Relaxed structures: In0.5Ga0.5P/GaP on GaAs0.875P0.125(001)

Each layer is strained to the substrate's lattice, and an alloy is one quasirandom cell.

Bulk In0.5Ga0.5P, strained in its (001) plane (In0.5Ga0.5P), relaxed in r2SCAN+rVV10:
{"group": "C2", "cell": {"a": 11.248, "b": 11.248, "c": 11.383, "beta": 90.0}, "sites": [["Ga", "4c", 0.1199, 0.625, 0.8699], ["Ga", "4c", 0.1211, 0.625, 0.3799], ["Ga", "4c", 0.125, 0.3798, 0.619], ["Ga", "4c", 0.125, 0.8702, 0.6211], ["In", "4c", 0.125, 0.8705, 0.1301], ["In", "4c", 0.1251, 0.3795, 0.1294], ["In", "4c", 0.1293, 0.1251, 0.3796], ["In", "4c", 0.1304, 0.1249, 0.8702], ["P", "2a", 0, 0.2493, 0], ["P", "2a", 0, 0.7364, 0], ["P", "2b", 0, 0.2635, 0.5], ["P", "2b", 0, 0.7495, 0.5], ["P", "4c", 0.0063, 0.5068, 0.7399], ["P", "4c", 0.0072, 0.9933, 0.7396], ["P", "4c", 0.2364, 0.7501, 0.7499], ["P", "4c", 0.2429, 0.5068, 0.9892], ["P", "4c", 0.2435, 0.4932, 0.4904], ["P", "4c", 0.2499, 0.2504, 0.7296]]}

A superlattice of the two layers (36 Ga, 12 In and 48 P atoms), relaxed in r2SCAN:
96
Lattice="7.9535 0 0 0 7.9535 0 0 0 32.8632" pbc="T T T"
Ga 3.99 3.992 0.667
Ga 7.933 3.996 0.666
Ga 3.996 7.934 0.685
In 7.933 7.941 0.732
P 1.987 3.979 1.941
P 5.958 4.058 2.021
P 2.11 0.004 2.073
P 5.841 7.863 2.153
In 2.036 2.036 3.545
In 5.925 2.025 3.543
In 2.025 5.925 3.541
Ga 5.919 5.919 3.498
P 7.831 5.96 4.875
P 0.004 1.982 5.011
P 4.093 5.853 5.004
P 3.982 2.101 5.141
Ga 4.02 4.019 6.491
In 7.916 4.014 6.479
In 4.014 7.915 6.486
In 7.907 7.905 6.483
P 2.097 4.087 7.85
P 5.86 3.982 7.968
P 1.985 7.841 7.97
P 5.96 0.005 8.087
In 2.026 2.025 9.327
Ga 5.924 2.03 9.345
Ga 2.03 5.924 9.318
Ga 5.932 5.933 9.33
P 0.003 5.852 10.578
P 7.845 2.107 10.692
P 3.983 5.959 10.702
P 4.084 1.99 10.816
In 7.919 7.919 12.034
Ga 4.011 4.013 12.082
Ga 7.914 4.021 12.057
Ga 4.02 7.913 12.081
P 1.98 3.984 13.32
P 2.082 0 13.397
P 5.967 4.094 13.452
P 5.882 7.837 13.528
In 2.005 2.013 14.892
In 5.951 2.008 14.896
In 2.002 5.947 14.9
Ga 5.948 5.946 14.94
P 7.866 5.962 16.34
P 0.001 1.99 16.418
P 4.061 5.946 16.372
P 3.977 2.003 16.45
Ga 3.993 3.991 17.726
Ga 7.937 3.992 17.694
Ga 3.992 7.936 17.697
Ga 7.936 7.937 17.688
P 1.981 3.996 19.008
P 5.972 3.979 19.042
P 1.985 7.932 18.996
P 5.967 7.95 19.03
Ga 1.985 1.986 20.307
Ga 5.968 1.986 20.342
Ga 1.985 5.966 20.341
Ga 5.968 5.966 20.349
P 0.007 1.987 21.646
P 3.969 1.988 21.642
P 0.002 5.967 21.66
P 3.974 5.966 21.656
Ga 0.003 0.002 22.967
Ga 3.974 0.002 22.966
Ga 0.003 3.974 22.968
Ga 3.974 3.975 22.967
P 1.987 0.001 24.283
P 5.967 0.002 24.279
P 1.988 3.976 24.287
P 5.966 3.975 24.283
Ga 1.987 1.986 25.599
Ga 5.967 1.986 25.599
Ga 1.987 5.968 25.6
Ga 5.967 5.968 25.599
P 0.001 1.987 26.919
P 3.976 1.981 26.908
P 0.002 5.967 26.923
P 3.975 5.973 26.912
Ga 0.002 0.003 28.243
Ga 3.974 0.003 28.241
Ga 0.003 3.974 28.237
Ga 3.975 3.974 28.207
P 2.007 3.969 29.54
P 5.948 3.975 29.526
P 1.989 0.007 29.571
P 5.965 0.003 29.557
Ga 5.952 5.952 30.85
Ga 2.003 2.002 30.894
Ga 5.951 2.004 30.861
Ga 2.003 5.951 30.859
P 7.95 5.886 32.129
P 3.998 1.984 32.228
P 7.935 2.072 32.162
P 3.981 5.966 32.193
